Relaxed structures from a DFT study of the reaction SiH4(g) → SiH3* + H* (dissociative adsorption; SiH3 goes to the C atom and H to the Si atom) at two bonded surface atoms (bare Si and bare C) on otherwise H-covered 4H-SiC(11-20)

They can include metastable forms and reference structures, such as a clean host or a free molecule. Learned potentials proposed many of the starting structures, and made any amorphous part.

A slab (C40H30Si40), relaxed in r2SCAN+rVV10 with the first 32 atoms held:
110
Lattice="10.6518 0 0 0 10.0684 0 0 0 22.5" pbc="T T F"
H 0.185 2.021 6
H 5.511 2.021 6
H 3.736 4.538 6
H 9.062 4.538 6
H 1.59 7.055 6
H 6.916 7.055 6
H 3.365 9.572 6
H 8.691 9.572 6
H 3.172 2.25 6.335
H 8.498 2.25 6.335
H 1.397 4.767 6.335
H 6.723 4.767 6.335
H 3.929 7.284 6.335
H 9.255 7.284 6.335
H 0.379 9.801 6.335
H 5.704 9.801 6.335
Si 2.663 0 7.217
Si 7.989 0 7.217
C 2.663 1.89 7.217
C 7.989 1.89 7.217
Si 0.888 2.517 7.217
Si 6.213 2.517 7.217
C 0.888 4.407 7.217
C 6.213 4.407 7.217
Si 4.438 5.034 7.217
Si 9.764 5.034 7.217
C 4.438 6.924 7.217
C 9.764 6.924 7.217
Si 0.888 7.551 7.217
Si 6.213 7.551 7.217
C 0.888 9.441 7.217
C 6.213 9.441 7.217
Si 5.319 0.004 8.74
Si 10.641 0.004 8.738
C 5.326 1.895 8.742
C 10.651 1.895 8.743
Si 3.556 2.515 8.739
Si 8.88 2.521 8.74
C 3.55 4.398 8.746
C 8.882 4.402 8.744
Si 1.778 5.039 8.741
Si 7.113 5.037 8.739
C 1.776 6.929 8.744
C 7.102 6.928 8.743
Si 3.545 7.556 8.737
Si 8.871 7.555 8.739
C 3.546 9.436 8.745
C 8.871 9.436 8.745
Si 2.654 0.003 10.276
Si 7.984 0.003 10.281
C 2.661 1.894 10.274
C 7.991 1.896 10.276
Si 0.887 2.519 10.28
Si 6.218 2.522 10.281
C 0.887 4.407 10.275
C 6.233 4.411 10.273
Si 4.462 5.037 10.255
Si 9.761 5.037 10.283
C 4.437 6.928 10.275
C 9.76 6.929 10.276
Si 0.878 7.555 10.277
Si 6.216 7.554 10.283
C 0.88 9.441 10.274
C 6.209 9.438 10.273
Si 5.32 0.004 11.809
Si 10.641 0.005 11.812
C 5.324 1.882 11.809
C 10.65 1.893 11.817
Si 3.563 2.502 11.808
Si 8.878 2.524 11.816
C 3.523 4.39 11.823
C 8.884 4.403 11.824
Si 1.763 5.044 11.814
C 1.772 6.929 11.816
C 7.104 6.931 11.823
Si 3.531 7.57 11.798
Si 8.871 7.557 11.815
C 3.545 9.441 11.815
C 8.873 9.44 11.819
Si 7.113 5.037 11.861
Si 4.654 5.11 13.068
Si 2.655 0.013 13.343
Si 7.976 0.024 13.341
C 2.647 1.888 13.321
C 7.966 1.891 13.317
Si 0.892 2.526 13.338
Si 6.22 2.565 13.335
C 0.865 4.389 13.318
C 6.203 4.385 13.321
C 4.463 6.914 13.298
C 9.779 6.92 13.326
Si 0.875 7.562 13.34
C 0.909 9.423 13.315
C 6.231 9.425 13.313
Si 9.759 5.044 13.361
Si 6.234 7.565 13.359
H 3.168 2.259 14.214
H 8.465 2.268 14.217
H 1.387 4.74 14.221
H 3.944 7.185 14.225
H 9.268 7.294 14.221
H 0.393 9.771 14.22
H 5.721 9.784 14.218
H 0.208 2.057 14.579
H 5.527 2.054 14.557
H 9.095 4.574 14.604
H 1.576 7.096 14.575
H 6.898 7.119 14.61
H 3.344 9.608 14.578
H 8.662 9.621 14.579

A slab (C40H34Si41), relaxed in r2SCAN+rVV10 with the first 32 atoms held:
115
Lattice="10.6518 0 0 0 10.0684 0 0 0 22.5" pbc="T T F"
H 0.185 2.021 6
H 5.511 2.021 6
H 3.736 4.538 6
H 9.062 4.538 6
H 1.59 7.055 6
H 6.916 7.055 6
H 3.365 9.572 6
H 8.691 9.572 6
H 3.172 2.25 6.335
H 8.498 2.25 6.335
H 1.397 4.767 6.335
H 6.723 4.767 6.335
H 3.929 7.284 6.335
H 9.255 7.284 6.335
H 0.379 9.801 6.335
H 5.704 9.801 6.335
Si 2.663 0 7.217
Si 7.989 0 7.217
C 2.663 1.89 7.217
C 7.989 1.89 7.217
Si 0.888 2.517 7.217
Si 6.213 2.517 7.217
C 0.888 4.407 7.217
C 6.213 4.407 7.217
Si 4.438 5.034 7.217
Si 9.764 5.034 7.217
C 4.438 6.924 7.217
C 9.764 6.924 7.217
Si 0.888 7.551 7.217
Si 6.213 7.551 7.217
C 0.888 9.441 7.217
C 6.213 9.441 7.217
Si 5.319 0.004 8.74
Si 10.641 0.004 8.738
C -0.001 1.895 8.743
C 5.326 1.895 8.742
Si 3.556 2.517 8.739
Si 8.879 2.522 8.74
C 3.55 4.399 8.747
C 8.882 4.402 8.744
Si 1.78 5.038 8.741
Si 7.111 5.037 8.739
C 1.776 6.929 8.744
C 7.102 6.929 8.743
Si 3.546 7.556 8.736
Si 8.871 7.555 8.739
C 3.546 9.436 8.745
C 8.872 9.436 8.745
Si 2.655 0.003 10.276
Si 7.983 0.004 10.28
C 2.662 1.895 10.275
C 7.991 1.895 10.275
Si 0.888 2.52 10.279
Si 6.217 2.524 10.28
C 0.887 4.407 10.276
C 6.23 4.411 10.272
Si 4.459 5.036 10.262
Si 9.761 5.036 10.283
C 4.437 6.927 10.273
C 9.761 6.929 10.276
Si 0.879 7.555 10.276
Si 6.216 7.553 10.283
C 0.881 9.441 10.274
C 6.209 9.438 10.273
Si 5.321 0.007 11.808
Si 10.641 0.003 11.811
C 5.326 1.886 11.81
C 10.65 1.892 11.817
Si 3.565 2.507 11.807
Si 8.878 2.525 11.814
C 3.528 4.396 11.826
C 8.88 4.403 11.821
Si 1.766 5.043 11.812
C 1.774 6.929 11.816
C 7.104 6.929 11.823
Si 3.537 7.566 11.795
Si 8.869 7.556 11.814
C 3.547 9.439 11.814
C 8.873 9.439 11.819
Si 7.104 5.031 11.864
Si 4.628 5.094 13.126
Si 2.655 0.011 13.337
Si 7.975 0.026 13.339
C 2.646 1.885 13.318
C 7.967 1.892 13.318
Si 0.891 2.525 13.336
Si 6.226 2.579 13.333
C 0.859 4.389 13.315
C 6.21 4.395 13.331
C 4.463 6.918 13.298
C 9.779 6.918 13.325
Si 0.875 7.559 13.337
C 0.91 9.42 13.316
C 6.232 9.426 13.312
Si 9.754 5.043 13.355
Si 6.231 7.565 13.355
H 3.169 2.238 14.215
H 8.472 2.27 14.215
H 1.365 4.744 14.224
H 3.936 7.223 14.208
H 9.267 7.293 14.219
H 0.393 9.77 14.219
H 5.722 9.786 14.216
H 5.522 2.056 14.549
H 0.21 2.058 14.581
H 9.095 4.575 14.602
H 1.578 7.09 14.575
H 6.89 7.124 14.613
H 3.344 9.614 14.579
H 8.661 9.624 14.58
H 3.647 4.543 14.682
Si 4.091 4.669 16.134
H 4.993 5.83 16.231
H 4.725 3.389 16.496
H 2.828 4.891 16.878
